Relaxed structures: bilayer Hf2PTe2

The layers stand free in vacuum.

One layer alone (Hf2PTe2), relaxed in r2SCAN+rVV10:
5
Lattice="3.8054 0 0 -1.9027 3.2956 0 0 0 32.4" pbc="T T F"
Te 0 2.197 17.872
Hf 1.903 1.099 19.722
P 0 0 21.141
Hf 0 2.197 22.56
Te 1.903 1.099 24.409
